Relaxed structures: Fm-3m K2Se(110) on Pbca HfO2(010)

2 cells of K2Se(110) on 3 of HfO2(010), with [1-10] along [001]; the film is strained by −1.1% and −3.4% in the plane and +2.1% along its normal. The learned potential PET-MAD placed the film on the substrate, for up to three pairs of terminations. DFT then relaxed up to 6 Å on each side of the interface, with the rest of the substrate held and the rest of the film rigid, and the same atoms of each slab alone.

The interface (48 Hf, 28 K, 96 O and 14 Se atoms), relaxed in r2SCAN+rVV10:
186
Lattice="0 5.2138 0 -15.1111 0 0 0 0 51.2" pbc="T T F"
O -13.054 3.417 6.686
O -8.017 3.417 6.686
O -2.98 3.417 6.686
O -10.538 4.408 6.689
O -5.501 4.408 6.689
O -0.464 4.408 6.689
Hf -11.42 2.945 7.694
Hf -6.383 2.945 7.694
Hf -1.346 2.945 7.694
Hf -13.939 4.876 7.693
Hf -8.902 4.876 7.693
Hf -3.865 4.876 7.693
O -12.625 1.197 8.502
O -7.588 1.197 8.502
O -2.551 1.197 8.502
O -10.107 1.41 8.502
O -5.07 1.41 8.502
O -0.033 1.41 8.502
O -15.073 3.901 9.115
O -12.554 3.921 9.114
O -10.036 3.901 9.115
O -7.517 3.921 9.114
O -4.999 3.901 9.115
O -2.48 3.921 9.114
Hf -11.321 0.232 9.95
Hf -6.284 0.232 9.95
Hf -1.247 0.232 9.95
Hf -13.84 2.375 9.95
Hf -8.803 2.375 9.95
Hf -3.766 2.375 9.95
O -14.477 0.657 10.892
O -9.44 0.657 10.892
O -4.403 0.657 10.892
O -11.959 1.951 10.894
O -6.922 1.951 10.894
O -1.885 1.951 10.894
O -14.456 3.249 11.708
O -9.419 3.249 11.708
O -4.382 3.249 11.708
O -11.938 4.573 11.708
O -6.901 4.573 11.708
O -1.864 4.573 11.708
Hf -11.304 2.79 12.649
Hf -6.267 2.79 12.649
Hf -1.23 2.79 12.649
Hf -13.823 5.031 12.649
Hf -8.786 5.031 12.649
Hf -3.749 5.031 12.649
O -10.086 1.242 13.563
O -5.049 1.242 13.563
O -0.012 1.242 13.563
O -12.605 1.365 13.563
O -7.568 1.365 13.563
O -2.531 1.365 13.563
O -12.58 3.849 14.032
O -7.543 3.849 14.032
O -2.506 3.849 14.032
O -15.099 3.972 14.032
O -10.062 3.972 14.032
O -5.025 3.972 14.032
Hf -11.362 0.183 14.946
Hf -6.325 0.183 14.946
Hf -1.288 0.183 14.946
Hf -13.881 2.424 14.946
Hf -8.844 2.424 14.946
Hf -3.807 2.424 14.946
O -13.255 0.645 15.88
O -8.218 0.645 15.88
O -3.181 0.645 15.88
O -10.736 1.962 15.88
O -5.699 1.962 15.88
O -0.662 1.962 15.88
O -13.255 3.252 16.699
O -8.218 3.252 16.699
O -3.181 3.252 16.699
O -10.736 4.569 16.699
O -5.699 4.569 16.699
O -0.662 4.569 16.699
Hf -11.362 2.79 17.633
Hf -6.325 2.79 17.633
Hf -1.288 2.79 17.633
Hf -13.881 5.031 17.633
Hf -8.844 5.031 17.633
Hf -3.807 5.031 17.633
O -12.58 1.242 18.547
O -7.543 1.242 18.547
O -2.506 1.242 18.547
O -15.099 1.365 18.547
O -10.062 1.365 18.547
O -5.025 1.365 18.547
O -10.086 3.849 19.016
O -5.049 3.849 19.016
O -0.012 3.849 19.016
O -12.605 3.972 19.016
O -7.568 3.972 19.016
O -2.531 3.972 19.016
Hf -11.304 0.183 19.93
Hf -6.267 0.183 19.93
Hf -1.23 0.183 19.93
Hf -13.823 2.424 19.93
Hf -8.786 2.424 19.93
Hf -3.749 2.424 19.93
O -9.397 0.628 20.853
O -4.365 0.62 20.851
O -14.457 0.666 20.876
O -6.902 1.941 20.876
O -11.921 1.986 20.851
O -1.842 1.979 20.853
O -4.398 3.216 21.693
O -14.452 3.302 21.677
O -9.431 3.254 21.685
O -6.897 4.518 21.677
O -11.953 4.605 21.693
O -1.875 4.566 21.686
Hf -1.199 2.832 22.606
Hf -11.348 2.866 22.605
Hf -8.755 4.989 22.606
Hf -3.792 4.954 22.605
Hf -6.294 2.768 22.655
Hf -13.85 5.052 22.655
O -10.057 1.293 23.413
O -2.502 1.314 23.412
O -5.021 1.209 23.468
O -7.514 1.254 23.5
O -15.069 1.352 23.5
O -12.577 1.398 23.468
O -7.575 3.771 24.063
O -2.531 3.805 24.061
O -12.616 3.881 24.063
O -5.061 3.939 24.063
O -10.087 4.016 24.061
O -0.02 4.049 24.063
Hf -11.419 0.343 24.781
Hf -1.32 0.34 24.781
Hf -8.876 2.267 24.782
Hf -3.864 2.263 24.782
Hf -6.344 0.181 25.156
Hf -13.899 2.424 25.157
O -12.991 0.865 25.891
O -8.041 0.856 25.899
O -2.914 0.878 25.904
O -10.471 1.728 25.904
O -5.434 1.739 25.892
O -0.485 1.75 25.899
Se -13.652 3.63 27.8
Se -6.1 4.185 27.799
K -11.724 1.184 28.106
K -4.169 1.414 28.106
K -0.377 1.056 28.242
K -7.935 1.543 28.244
K -11.842 3.883 30.712
K -4.287 3.919 30.711
K -0.406 3.824 30.753
K -7.962 3.978 30.753
Se -9.897 1.321 30.856
Se -2.342 1.266 30.855
K -11.747 1.293 33.523
K -8.047 1.293 33.524
K -4.192 1.293 33.523
K -0.491 1.293 33.524
Se -13.673 3.899 33.525
Se -6.117 3.899 33.525
Se -9.895 1.292 36.281
Se -2.34 1.292 36.281
K -11.824 3.9 36.28
K -7.969 3.9 36.279
K -4.269 3.9 36.28
K -0.414 3.9 36.279
K -11.747 1.293 39.035
K -8.047 1.293 39.036
K -4.192 1.293 39.035
K -0.491 1.293 39.036
Se -13.673 3.899 39.037
Se -6.117 3.899 39.037
K -11.821 3.902 41.743
K -7.975 3.902 41.737
K -4.266 3.902 41.743
K -0.42 3.902 41.737
Se -9.899 1.296 41.856
Se -2.344 1.296 41.856
Se -13.683 3.905 44.372
Se -6.127 3.905 44.372
K -11.881 1.299 44.517
K -7.929 1.302 44.528
K -4.326 1.299 44.517
K -0.374 1.302 44.528

The strained slab of Fm-3m K2Se(110) alone (28 K and 14 Se atoms), relaxed in r2SCAN+rVV10:
42
Lattice="0 5.2138 0 -15.1111 0 0 0 0 30.24" pbc="T T F"
K -11.868 1.289 6.882
K -7.924 1.288 6.877
K -4.32 1.286 6.874
K -0.36 1.292 6.882
Se -13.67 3.897 7.03
Se -6.121 3.894 7.023
Se -2.338 1.279 9.544
Se -9.89 1.278 9.55
K -11.813 3.888 9.662
K -7.971 3.883 9.659
K -4.261 3.89 9.656
K -0.419 3.886 9.66
K -11.747 1.278 12.362
K -8.046 1.278 12.362
K -4.191 1.278 12.362
K -0.491 1.278 12.362
Se -13.673 3.885 12.363
Se -6.117 3.885 12.363
Se -9.895 1.278 15.119
Se -2.339 1.278 15.119
K -11.824 3.885 15.118
K -7.969 3.885 15.117
K -4.269 3.885 15.118
K -0.413 3.885 15.117
K -11.747 1.278 17.873
K -8.046 1.278 17.874
K -4.191 1.278 17.873
K -0.491 1.278 17.874
Se -13.673 3.885 17.875
Se -6.117 3.885 17.875
K -11.821 3.888 20.581
K -7.975 3.888 20.575
K -4.265 3.888 20.581
K -0.419 3.888 20.575
Se -9.899 1.282 20.694
Se -2.344 1.282 20.694
Se -13.682 3.891 23.21
Se -6.127 3.891 23.21
K -11.881 1.285 23.355
K -7.929 1.288 23.366
K -4.326 1.285 23.355
K -0.373 1.288 23.366
